Relaxed crystal structures

Hf2GaN (P63/mmc), relaxed in r2SCAN+rVV10:
{"group": "P6_3/mmc", "cell": {"a": 3.195, "c": 13.798}, "sites": [["Hf", "4f", "1/3", "2/3", 0.5915], ["Ga", "2c", "1/3", "2/3", 0.25], ["N", "2a", 0, 0, 0]]}

Hf2GaC (P63/mmc), relaxed in r2SCAN+rVV10:
{"group": "P6_3/mmc", "cell": {"a": 3.27, "c": 13.887}, "sites": [["Hf", "4f", "1/3", "2/3", 0.5897], ["Ga", "2c", "1/3", "2/3", 0.25], ["C", "2a", 0, 0, 0]]}

PrGaTe2 (P21/m), relaxed in r2SCAN+rVV10:
{"group": "P2_1/m", "cell": {"a": 6.256, "b": 4.429, "c": 8.824, "beta": 110.31}, "sites": [["Pr", "2e", 0.1308, 0.25, 0.2896], ["Ga", "2e", 0.2654, 0.25, 0.8089], ["Te", "2e", 0.7025, 0.25, 0.4227], ["Te", "2e", 0.7245, 0.25, 0.9292]]}

PrGaTe2 (Pmc21), relaxed in r2SCAN+rVV10:
{"group": "Pmc2_1", "cell": {"a": 4.336, "b": 12.427, "c": 9.013}, "sites": [["Pr", "2b", 0.5, 0.0962, 0.267], ["Pr", "2a", 0, 0.4589, 0.6038], ["Ga", "2a", 0, 0.1783, 0.9103], ["Ga", "2b", 0.5, 0.2275, 0.8038], ["Te", "2a", 0, -0.0218, 0.0294], ["Te", "2a", 0, 0.2754, 0.1768], ["Te", "2b", 0.5, 0.2795, 0.5216], ["Te", "2b", 0.5, 0.4429, 0.8716]]}

PrGaTe2 (Cmcm), relaxed in r2SCAN+rVV10:
{"group": "Cmcm", "cell": {"a": 4.417, "b": 26.536, "c": 4.377}, "sites": [["Pr", "4c", 0, 0.3292, 0.25], ["Ga", "4c", 0, 0.0198, 0.25], ["Te", "4c", 0, 0.2038, 0.25], ["Te", "4c", 0, 0.5814, 0.25]]}

Nd2GaSe (Cmcm), relaxed in r2SCAN+rVV10:
{"group": "Cmcm", "cell": {"a": 4.354, "b": 23.209, "c": 4.159}, "sites": [["Nd", "4c", 0, 0.0658, 0.25], ["Nd", "4c", 0, 0.3194, 0.25], ["Ga", "4c", 0, 0.4634, 0.25], ["Se", "4c", 0, 0.1919, 0.25]]}
